Relaxed crystal structures

Nb2Pd (Fmmm), relaxed in r2SCAN+rVV10:
{"group": "Fmmm", "cell": {"a": 3.598, "b": 4.267, "c": 13.015}, "sites": [["Nb", "8i", 0, 0, 0.3376], ["Pd", "4a", 0, 0, 0]]}

ZrPd3In2 (P-3m1), relaxed in r2SCAN+rVV10:
{"group": "P-3m1", "cell": {"a": 4.64, "c": 11.29}, "sites": [["Zr", "2d", "1/3", "2/3", 0.1662], ["Pd", "2c", 0, 0, 0.2526], ["Pd", "2d", "1/3", "2/3", 0.4159], ["Pd", "2d", "1/3", "2/3", 0.9143], ["In", "1a", 0, 0, 0], ["In", "1b", 0, 0, 0.5], ["In", "2d", "1/3", "2/3", 0.6681]]}

PdBi2 (C2/m), relaxed in r2SCAN+rVV10:
{"group": "C2/m", "cell": {"a": 12.793, "b": 4.275, "c": 5.674, "beta": 103.11}, "sites": [["Pd", "4i", 0.2231, 0, 0.3286], ["Bi", "4i", 0.1575, 0, 0.8138], ["Bi", "4i", 0.4269, 0, 0.7055]]}

PdBi2 (C2/m), relaxed in PBEsol:
{"group": "C2/m", "cell": {"a": 12.706, "b": 4.251, "c": 5.647, "beta": 102.61}, "sites": [["Pd", "4i", 0.224, 0, 0.3326], ["Bi", "4i", 0.1568, 0, 0.8164], ["Bi", "4i", 0.4269, 0, 0.7074]]}

Ta2Pd (Fmmm), relaxed in r2SCAN+rVV10:
{"group": "Fmmm", "cell": {"a": 3.639, "b": 4.271, "c": 12.804}, "sites": [["Ta", "8i", 0, 0, 0.3369], ["Pd", "4a", 0, 0, 0]]}

Ni2PdSb6 (P-31m), relaxed in r2SCAN+rVV10:
{"group": "P-31m", "cell": {"a": 6.694, "c": 5.078}, "sites": [["Ni", "2c", "1/3", "2/3", 0], ["Pd", "1b", 0, 0, 0.5], ["Sb", "6k", 0.3623, 0, 0.2642]]}

PdAs2 (Pa-3), relaxed in r2SCAN+rVV10:
{"group": "Pa-3", "cell": {"a": 6.006}, "sites": [["Pd", "4a", 0, 0, 0], ["As", "8c", 0.3837, 0.3837, 0.3837]]}
